Relaxed structures: P42/mnm IrO2(101) on Cmce Bi2TeO6(110)

2 cells of IrO2(101) on 1 of Bi2TeO6(110), with [10-1] along [001]; the film is strained by −1.8% and −3.0% in the plane and +2.0% along its normal. The learned potential PET-MAD placed the film on the substrate, for up to three pairs of terminations. DFT then relaxed up to 6 Å on each side of the interface, with the rest of the substrate held and the rest of the film rigid, and the same atoms of each slab alone.

The interface (16 Bi, 20 Ir, 88 O and 8 Te atoms), relaxed in r2SCAN+rVV10:
132
Lattice="5.3732 0 0 0 8.6704 0 0 0 48" pbc="T T F"
O 3.793 2.498 7.157
O 2.167 4.553 8.004
Bi 0.046 5.441 7.968
O 1.271 7.09 8.402
O 4.05 7.051 8.508
Te 2.697 2.815 8.571
Bi 5.258 0.024 9.253
O 2.835 1.089 9.318
O 0.895 2.756 9.524
O 3.68 3.693 9.946
Bi 2.614 6.435 10.038
O 0.282 5.318 10.19
Te 5.331 3.627 11.024
O 1.255 8.027 10.965
O 3.987 8.032 11.002
O 4.993 1.924 11.703
Bi 2.712 0.974 11.827
O 1.556 3.71 12.146
O 4.268 4.586 12.314
Bi 0.028 7.266 12.703
O 2.293 6.258 12.997
O 1.343 0.172 13.566
O 4.03 0.208 13.554
Te 2.687 4.525 13.56
O 3.08 2.793 14.123
Bi 5.321 1.828 14.437
O 4.03 5.36 14.698
O 1.343 4.52 14.972
Bi 2.635 8.051 15.233
O 0.393 7.087 15.546
O 1.343 1.001 16.116
O 4.03 1.037 16.104
Te 0 5.354 16.11
O 4.98 3.622 16.673
Bi 2.739 2.657 16.987
O 4.03 6.189 17.248
O 1.343 5.349 17.521
Bi 0.052 0.21 17.782
O 2.293 7.916 18.096
O 1.343 1.83 18.665
O 4.03 1.866 18.654
Te 2.687 6.183 18.659
O 3.08 4.451 19.223
Bi 5.321 3.486 19.536
O 4.03 7.018 19.798
O 1.343 6.178 20.071
Bi 2.635 1.039 20.332
O 0.393 0.074 20.646
O 1.343 2.659 21.215
O 4.03 2.695 21.203
Te 0 7.012 21.209
O 4.98 5.28 21.772
Bi 2.712 4.245 22.098
O 1.501 6.985 22.47
O 4.169 7.899 22.466
Bi 0.076 1.843 22.938
O 2.315 0.935 23.098
O 4.046 3.465 23.672
Te 2.667 7.895 23.716
O 1.385 3.465 23.981
O 3.128 6.142 24.227
Bi 5.175 5.032 24.507
O 0.98 7.785 24.843
O 3.775 0.024 25.11
O 0.336 1.691 25.633
Bi 2.651 2.566 25.767
O 3.952 4.381 26.144
Te 0.07 8.66 26.351
Bi 2.327 5.825 26.523
O 4.431 7.258 27.178
O 1.675 3.786 27.25
O 1.711 8.112 27.26
O 0.184 0.995 28.247
O 2.963 1.524 28.234
O 0.296 5.379 28.382
O 2.938 5.812 28.524
Ir 1.808 0.225 29.072
Ir 4.418 2.284 29.168
Ir 1.744 4.459 29.213
Ir 4.551 6.66 29.154
O 3.384 8.05 29.936
O 0.621 3.13 29.987
O 3.323 3.615 30.038
O 0.712 7.548 29.97
O 1.974 1.02 30.922
O 4.662 1.499 30.957
O 1.93 5.294 31.001
O 4.643 5.878 30.972
Ir 3.527 0.174 31.764
Ir 0.857 2.34 31.788
Ir 3.539 4.504 31.801
Ir 0.86 6.698 31.79
O 2.421 3.175 32.644
O 5.111 3.673 32.642
O 2.429 7.52 32.638
O 5.11 8.026 32.628
O 3.717 1.012 33.581
O 1.042 1.506 33.584
O 3.726 5.358 33.585
O 1.032 5.852 33.583
Ir 5.291 0.18 34.431
Ir 2.604 2.348 34.431
Ir 5.291 4.515 34.431
Ir 2.604 6.684 34.431
O 4.171 3.193 35.273
O 1.491 3.667 35.275
O 4.171 7.529 35.273
O 1.491 8.002 35.275
O 0.118 1.017 36.222
O 2.805 1.51 36.224
O 0.118 5.352 36.222
O 2.805 5.845 36.224
Ir 1.693 0.199 37.08
Ir 4.381 2.328 37.08
Ir 1.693 4.534 37.08
Ir 4.381 6.663 37.08
O 0.599 3.158 37.874
O 3.285 3.701 37.875
O 0.599 7.493 37.874
O 3.285 8.036 37.875
O 1.921 1.034 38.879
O 4.609 1.489 38.878
O 1.921 5.369 38.879
O 4.609 5.824 38.878
Ir 3.511 0.065 39.703
Ir 0.823 2.459 39.703
Ir 3.511 4.4 39.703
Ir 0.823 6.795 39.703
O 2.34 3.182 40.555
O 5.028 3.687 40.557
O 2.34 7.517 40.555
O 5.028 8.022 40.557

The slab of Cmce Bi2TeO6(110) alone (16 Bi, 48 O and 8 Te atoms), relaxed in r2SCAN+rVV10:
72
Lattice="5.3732 0 0 0 8.6704 0 0 0 33.6" pbc="T T F"
O 3.793 2.498 6.835
Bi 0.046 5.441 7.646
O 2.167 4.553 7.682
O 1.271 7.09 8.08
Te 2.697 2.815 8.249
O 4.05 7.051 8.186
Bi 5.258 0.024 8.931
O 2.835 1.089 8.996
O 0.895 2.756 9.202
O 3.68 3.693 9.625
Bi 2.614 6.435 9.716
O 0.282 5.318 9.869
O 1.255 8.027 10.643
Te 5.331 3.627 10.702
O 3.987 8.032 10.681
O 4.993 1.924 11.381
Bi 2.712 0.974 11.505
O 1.556 3.71 11.824
O 4.268 4.586 11.992
Bi 0.028 7.266 12.381
O 2.293 6.258 12.675
O 1.343 0.172 13.244
O 4.03 0.208 13.232
Te 2.687 4.525 13.238
O 3.08 2.793 13.802
Bi 5.321 1.828 14.115
O 4.03 5.36 14.377
O 1.343 4.52 14.65
Bi 2.635 8.051 14.911
O 0.393 7.087 15.225
O 1.343 1.001 15.794
O 4.03 1.037 15.782
Te 0 5.354 15.788
O 4.98 3.622 16.351
Bi 2.739 2.657 16.665
O 4.03 6.189 16.926
O 1.343 5.349 17.199
Bi 0.052 0.21 17.461
O 2.293 7.916 17.774
O 1.343 1.83 18.343
O 4.03 1.866 18.332
Te 2.687 6.183 18.338
O 3.08 4.451 18.901
Bi 5.321 3.486 19.215
O 4.03 7.018 19.476
O 1.343 6.178 19.749
Bi 2.635 1.039 20.01
O 0.393 0.074 20.324
O 1.343 2.659 20.893
O 4.03 2.695 20.881
Te 0 7.012 20.887
O 4.98 5.28 21.451
Bi 2.716 4.249 21.794
O 1.534 6.981 22.18
O 4.209 7.72 22.292
O 2.396 0.979 22.483
Bi 0.055 1.858 22.534
Te 2.635 8.037 23.392
O 1.23 3.468 23.535
O 3.911 3.486 23.542
O 0.89 8.593 24.184
Bi 5.295 5.118 24.422
O 2.684 6.461 24.443
O 3.752 0.329 24.651
Bi 2.659 2.931 25.317
Te 0.042 0.056 25.873
O 3.934 4.517 26.007
O 1.327 4.597 25.965
O 5.128 1.805 26.269
O 4.731 7.081 26.385
Bi 2.636 6.195 26.683
O 1.643 8.378 26.744

The strained slab of P42/mnm IrO2(101) alone (20 Ir and 40 O atoms), relaxed in r2SCAN+rVV10:
60
Lattice="5.3732 0 0 0 8.6704 0 0 0 25.6" pbc="T T F"
O 0.268 1.155 6.721
O 2.955 1.639 6.721
O 0.268 5.49 6.721
O 2.955 5.975 6.721
Ir 1.772 0.404 7.533
Ir 4.459 2.39 7.533
Ir 1.772 4.739 7.533
Ir 4.459 6.726 7.533
O 0.676 3.333 8.347
O 3.363 3.797 8.347
O 0.676 7.668 8.347
O 3.363 8.132 8.347
O 2.008 1.137 9.341
O 4.695 1.658 9.341
O 2.008 5.472 9.341
O 4.695 5.993 9.341
Ir 3.582 0.293 10.147
Ir 0.895 2.501 10.148
Ir 3.582 4.628 10.147
Ir 0.895 6.836 10.148
O 2.464 3.316 11.013
O 5.151 3.813 11.013
O 2.464 7.652 11.013
O 5.151 8.149 11.013
O 3.766 1.148 11.952
O 1.079 1.646 11.953
O 3.766 5.483 11.952
O 1.079 5.981 11.952
Ir 5.335 0.313 12.8
Ir 2.648 2.481 12.8
Ir 5.335 4.648 12.8
Ir 2.648 6.816 12.8
O 4.215 3.326 13.643
O 1.535 3.8 13.644
O 4.215 7.662 13.643
O 1.535 8.135 13.644
O 0.162 1.149 14.591
O 2.85 1.643 14.594
O 0.162 5.485 14.591
O 2.85 5.978 14.594
Ir 1.738 0.332 15.45
Ir 4.425 2.461 15.45
Ir 1.738 4.667 15.45
Ir 4.425 6.796 15.45
O 0.643 3.291 16.244
O 3.329 3.834 16.245
O 0.643 7.626 16.244
O 3.329 8.169 16.245
O 1.966 1.167 17.248
O 4.654 1.622 17.247
O 1.966 5.502 17.248
O 4.654 5.957 17.247
Ir 3.555 0.198 18.072
Ir 0.867 2.592 18.072
Ir 3.555 4.533 18.072
Ir 0.867 6.927 18.072
O 2.384 3.315 18.924
O 5.072 3.82 18.927
O 2.384 7.65 18.924
O 5.072 8.155 18.927

The interface (16 Bi, 20 Ir, 88 O and 8 Te atoms), relaxed in r2SCAN+rVV10:
132
Lattice="5.3732 0 0 0 8.6704 0 0 0 48" pbc="T T F"
Bi 2.914 0.173 6.941
O 1.571 2.094 7.199
O 2.406 4.865 7.641
O 4.244 7.696 8.203
O 3.819 1.694 8.27
O 1.657 7.855 8.254
Te 2.622 3.209 8.358
Bi 0.133 0.385 9.42
O 4.121 4.002 9.437
Bi 2.858 6.626 9.658
O 1.512 2.92 9.866
O 0.572 5.553 10.566
O 4.089 8.128 10.887
Te 0.01 3.819 10.958
O 1.45 8.027 10.982
O 4.94 2.044 11.382
Bi 2.771 0.984 11.979
O 4.006 4.577 12.099
O 1.297 3.638 12.451
Bi 0.18 7.133 12.546
O 2.293 6.258 12.993
O 1.343 0.172 13.563
O 4.03 0.208 13.551
Te 2.687 4.525 13.557
O 3.08 2.793 14.12
Bi 5.321 1.828 14.434
O 4.03 5.36 14.695
O 1.343 4.52 14.968
Bi 2.635 8.051 15.229
O 0.393 7.087 15.543
O 1.343 1.001 16.112
O 4.03 1.037 16.1
Te 0 5.354 16.106
O 4.98 3.622 16.67
Bi 2.739 2.657 16.983
O 4.03 6.189 17.245
O 1.343 5.349 17.518
Bi 0.052 0.21 17.779
O 2.293 7.916 18.093
O 4.03 1.866 18.65
O 1.343 1.83 18.662
Te 2.687 6.183 18.656
O 3.08 4.451 19.219
Bi 5.321 3.486 19.533
O 4.03 7.018 19.794
O 1.343 6.178 20.067
Bi 2.635 1.039 20.329
O 0.393 0.074 20.642
O 1.343 2.659 21.212
O 4.03 2.695 21.2
Te 0 7.012 21.206
O 4.98 5.28 21.769
Bi 2.771 4.329 22.091
O 3.965 7.887 22.294
O 1.266 7.085 22.666
Bi 0.111 1.804 22.849
O 2.337 0.888 23.441
O 1.37 3.398 23.747
O 4.059 3.483 23.733
Te 2.714 7.76 23.849
O 3.134 5.96 24.054
Bi 0.052 5.152 24.469
O 4.229 8.368 24.943
O 1.414 7.629 25.328
Bi 2.796 2.755 25.409
O 0.492 1.647 25.983
O 1.782 4.576 25.995
O 4.447 4.327 26.289
Te 0.059 8.6 26.493
O 3.864 8.651 27.582
Bi 0.624 4.331 27.656
O 1.262 8.162 27.904
O 5.033 6.105 28.602
O 2.363 1.638 28.742
O 2.251 5.755 28.739
O 4.98 1.981 28.803
Ir 3.832 0.68 29.515
Ir 1.12 7.104 29.528
Ir 3.735 4.978 29.632
Ir 1.137 2.717 29.654
O 2.677 7.981 30.384
O 5.345 8.417 30.394
O 2.606 3.674 30.541
O 5.291 4.046 30.498
O 1.289 6.243 31.337
O 3.957 1.425 31.391
O 1.317 1.871 31.444
O 4.011 5.809 31.404
Ir 0.149 0.565 32.225
Ir 0.174 4.933 32.243
Ir 2.836 7.109 32.2
Ir 2.856 2.756 32.27
O 4.412 3.615 33.108
O 1.719 4.077 33.11
O 4.391 7.937 33.087
O 1.711 8.402 33.092
O 0.34 1.421 34.026
O 3.042 1.901 34.043
O 0.358 5.78 34.035
O 3.028 6.251 34.015
Ir 1.91 0.588 34.882
Ir 4.596 2.756 34.882
Ir 1.91 4.923 34.882
Ir 4.596 7.091 34.882
O 0.79 3.601 35.724
O 3.483 4.074 35.726
O 0.79 7.936 35.724
O 3.483 8.41 35.726
O 2.11 1.424 36.673
O 4.798 1.917 36.675
O 2.11 5.76 36.673
O 4.798 6.253 36.675
Ir 3.686 0.606 37.531
Ir 1 2.736 37.531
Ir 3.686 4.942 37.531
Ir 1 7.071 37.531
O 2.591 3.566 38.325
O 5.277 4.109 38.326
O 2.591 7.901 38.325
O 5.277 8.444 38.326
O 3.914 1.442 39.33
O 1.228 1.897 39.329
O 3.914 5.777 39.33
O 1.228 6.232 39.329
Ir 0.13 0.473 40.153
Ir 2.815 2.867 40.154
Ir 0.13 4.808 40.153
Ir 2.815 7.202 40.154
O 4.332 3.59 41.006
O 1.647 4.095 41.008
O 4.332 7.925 41.006
O 1.647 8.43 41.008

The slab of Cmce Bi2TeO6(110) alone (16 Bi, 48 O and 8 Te atoms), relaxed in r2SCAN+rVV10:
72
Lattice="5.3732 0 0 0 8.6704 0 0 0 34.56" pbc="T T F"
Bi 2.914 0.173 6.829
O 1.571 2.094 7.087
O 2.406 4.865 7.529
O 4.244 7.696 8.091
O 1.657 7.855 8.142
O 3.819 1.694 8.158
Te 2.622 3.209 8.246
Bi 0.133 0.385 9.308
O 4.121 4.002 9.325
Bi 2.858 6.626 9.546
O 1.512 2.92 9.754
O 0.572 5.553 10.454
Te 0.01 3.819 10.846
O 4.089 8.128 10.775
O 1.45 8.027 10.869
O 4.94 2.044 11.269
Bi 2.771 0.984 11.867
O 4.006 4.577 11.987
O 1.297 3.638 12.339
Bi 0.18 7.133 12.434
O 2.293 6.258 12.881
O 4.03 0.208 13.438
Te 2.687 4.525 13.444
O 1.343 0.172 13.45
O 3.08 2.793 14.008
Bi 5.321 1.828 14.321
O 4.03 5.36 14.583
O 1.343 4.52 14.856
Bi 2.635 8.051 15.117
O 0.393 7.087 15.431
O 1.343 1.001 16
O 4.03 1.037 15.988
Te 0 5.354 15.994
O 4.98 3.622 16.557
Bi 2.739 2.657 16.871
O 4.03 6.189 17.132
O 1.343 5.349 17.405
Bi 0.052 0.21 17.667
O 2.293 7.916 17.98
O 1.343 1.83 18.55
O 4.03 1.866 18.538
Te 2.687 6.183 18.544
O 3.08 4.451 19.107
Bi 5.321 3.486 19.421
O 4.03 7.018 19.682
O 1.343 6.178 19.955
Bi 2.635 1.039 20.216
O 0.393 0.074 20.53
O 1.343 2.659 21.099
O 4.03 2.695 21.087
Te 0 7.012 21.093
O 4.98 5.28 21.657
Bi 2.843 4.401 22.108
O 3.995 7.883 22.192
O 1.329 6.972 22.53
Bi 0.072 1.889 22.66
O 2.276 0.826 23.225
O 1.362 3.425 23.75
O 4.1 3.515 23.68
Te 2.699 7.731 23.666
O 3.226 6.006 24.086
O 4.217 8.619 24.749
Bi 0.117 4.902 24.968
Bi 2.778 2.459 25.246
O 1.419 7.623 25.157
Te 5.331 8.375 26.27
O 4.292 3.685 26.366
O 1.486 3.794 26.43
O 1.228 1.083 26.625
O 5.081 6.757 27.018
O 4.217 0.885 27.278
Bi 0.164 2.704 27.715

The interface (16 Bi, 20 Ir, 88 O and 8 Te atoms), relaxed in r2SCAN+rVV10:
132
Lattice="5.3732 0 0 0 8.6704 0 0 0 48" pbc="T T F"
O 2.069 2.258 7.042
Bi 0.202 5.498 8.038
O 2.377 4.639 8.386
O 1.411 7.132 8.519
O 4.197 7.064 8.611
Te 2.682 2.768 8.66
O 4.456 3.376 9.279
Bi 5.365 0.052 9.372
O 3.104 1.069 9.367
Bi 2.726 6.433 10.129
O 1.537 2.81 10.213
O 0.316 5.338 10.325
Te 5.364 3.627 11.086
O 1.328 8.023 11.077
O 4.079 8.047 11.098
O 4.959 1.91 11.671
Bi 2.761 0.972 11.897
O 3.84 4.432 12.005
O 1.137 3.815 12.614
Bi 0.07 7.273 12.793
O 2.293 6.258 13.085
O 4.03 0.208 13.643
Te 2.687 4.525 13.649
O 1.343 0.172 13.654
O 3.08 2.793 14.212
Bi 5.321 1.828 14.525
O 4.03 5.36 14.787
O 1.343 4.52 15.06
Bi 2.635 8.051 15.321
O 0.393 7.087 15.635
O 1.343 1.001 16.204
O 4.03 1.037 16.192
Te 0 5.354 16.198
O 4.98 3.622 16.761
Bi 2.739 2.657 17.075
O 4.03 6.189 17.336
O 1.343 5.349 17.61
Bi 0.052 0.21 17.871
O 2.293 7.916 18.184
O 4.03 1.866 18.742
Te 2.687 6.183 18.748
O 1.343 1.83 18.754
O 3.08 4.451 19.311
Bi 5.321 3.486 19.625
O 4.03 7.018 19.886
O 1.343 6.178 20.159
Bi 2.635 1.039 20.421
O 0.393 0.074 20.734
O 1.343 2.659 21.303
O 4.03 2.695 21.291
Te 0 7.012 21.297
O 4.98 5.28 21.861
Bi 2.732 4.267 22.164
O 3.924 7.793 22.396
O 1.237 7.095 22.843
Bi 0.069 1.867 23.005
O 2.276 0.951 23.292
O 1.359 3.452 23.805
O 4.034 3.51 23.835
Te 2.684 7.914 23.876
O 3.031 6.174 24.512
Bi 0.003 5.107 24.707
O 4.132 0.118 24.873
Bi 2.708 2.755 25.566
O 1.567 7.905 25.58
O 0.58 1.687 25.763
O 1.437 4.386 26.193
O 4.074 4.46 26.337
Te 5.306 0.08 26.44
O 4.803 6.941 26.674
Bi 2.706 5.971 26.81
O 4.092 1.169 27.509
O 0.57 8.543 28.485
O 3.085 3.546 28.622
O 0.449 4.051 28.668
O 3.185 7.84 28.685
Ir 4.249 0.537 29.371
Ir 1.594 2.79 29.449
Ir 4.308 4.778 29.411
Ir 1.625 7.095 29.406
O 2.68 1.375 30.24
O 5.359 1.902 30.212
O 2.693 5.698 30.246
O 5.372 6.222 30.203
O 4.071 4.072 31.246
O 1.368 7.877 31.209
O 4.104 8.423 31.22
O 1.388 3.51 31.263
Ir 2.5 0.538 32.036
Ir 5.167 2.687 32.039
Ir 2.488 4.894 32.045
Ir 5.168 7.037 32.027
O 0.913 1.358 32.888
O 3.598 1.871 32.896
O 0.907 5.703 32.888
O 3.598 6.221 32.893
O 4.993 3.529 33.846
O 2.307 4.045 33.847
O 4.989 7.872 33.837
O 2.303 8.37 33.841
Ir 0.732 0.536 34.686
Ir 3.418 2.703 34.686
Ir 0.732 4.871 34.686
Ir 3.418 7.038 34.686
O 4.538 1.381 35.528
O 1.845 1.854 35.53
O 4.538 5.716 35.528
O 1.845 6.19 35.53
O 3.217 3.539 36.477
O 0.53 4.033 36.479
O 3.217 7.875 36.477
O 0.53 8.368 36.479
Ir 4.328 0.516 37.336
Ir 1.642 2.721 37.336
Ir 4.328 4.851 37.336
Ir 1.642 7.057 37.336
O 2.737 1.346 38.129
O 0.05 1.889 38.13
O 2.737 5.681 38.129
O 0.05 6.224 38.13
O 1.414 3.557 39.134
O 4.099 4.012 39.133
O 1.414 7.892 39.134
O 4.099 8.347 39.133
Ir 2.513 0.647 39.958
Ir 5.198 2.588 39.958
Ir 2.513 4.982 39.958
Ir 5.198 6.923 39.958
O 0.995 1.37 40.81
O 3.681 1.875 40.813
O 0.995 5.705 40.81
O 3.681 6.21 40.813

The slab of Cmce Bi2TeO6(110) alone (16 Bi, 48 O and 8 Te atoms), relaxed in r2SCAN+rVV10:
72
Lattice="5.3732 0 0 0 8.6704 0 0 0 34.56" pbc="T T F"
O 2.069 2.258 6.848
Bi 0.202 5.498 7.844
O 2.377 4.639 8.191
O 1.411 7.132 8.324
O 4.197 7.064 8.416
Te 2.682 2.768 8.466
O 4.456 3.376 9.084
Bi 5.365 0.052 9.178
O 3.104 1.069 9.173
Bi 2.726 6.433 9.934
O 1.537 2.81 10.019
O 0.316 5.338 10.13
Te 5.364 3.627 10.892
O 1.328 8.023 10.882
O 4.079 8.047 10.903
O 4.959 1.91 11.476
Bi 2.761 0.972 11.702
O 3.84 4.432 11.811
O 1.137 3.815 12.42
Bi 0.07 7.273 12.598
O 2.293 6.258 12.891
O 4.03 0.208 13.448
O 1.343 0.172 13.46
Te 2.687 4.525 13.454
O 3.08 2.793 14.017
Bi 5.321 1.828 14.331
O 4.03 5.36 14.592
O 1.343 4.52 14.865
Bi 2.635 8.051 15.127
O 0.393 7.087 15.44
O 1.343 1.001 16.009
O 4.03 1.037 15.998
Te 0 5.354 16.004
O 4.98 3.622 16.567
Bi 2.739 2.657 16.881
O 4.03 6.189 17.142
O 1.343 5.349 17.415
Bi 0.052 0.21 17.676
O 2.293 7.916 17.99
O 4.03 1.866 18.547
O 1.343 1.83 18.559
Te 2.687 6.183 18.553
O 3.08 4.451 19.116
Bi 5.321 3.486 19.43
O 4.03 7.018 19.692
O 1.343 6.178 19.965
Bi 2.635 1.039 20.226
O 0.393 0.074 20.539
O 1.343 2.659 21.109
O 4.03 2.695 21.097
Te 0 7.012 21.103
O 4.98 5.28 21.666
Bi 2.752 4.258 21.96
O 3.826 7.708 22.134
O 1.149 7.127 22.736
Bi 0.075 1.892 22.858
O 2.293 0.957 23.065
O 1.389 3.489 23.651
O 4.01 3.508 23.675
Te 2.679 7.916 23.651
O 2.99 6.208 24.404
O 4.217 0.04 24.531
Bi 0.042 5.109 24.613
O 0.41 1.787 25.37
Bi 2.68 2.82 25.377
O 1.764 8.168 25.447
Te 5.362 0.096 26.069
O 1.512 4.487 26.13
O 4.098 4.416 26.218
O 5.067 6.909 26.353
Bi 2.891 6.051 26.694
O 4.714 0.619 27.656
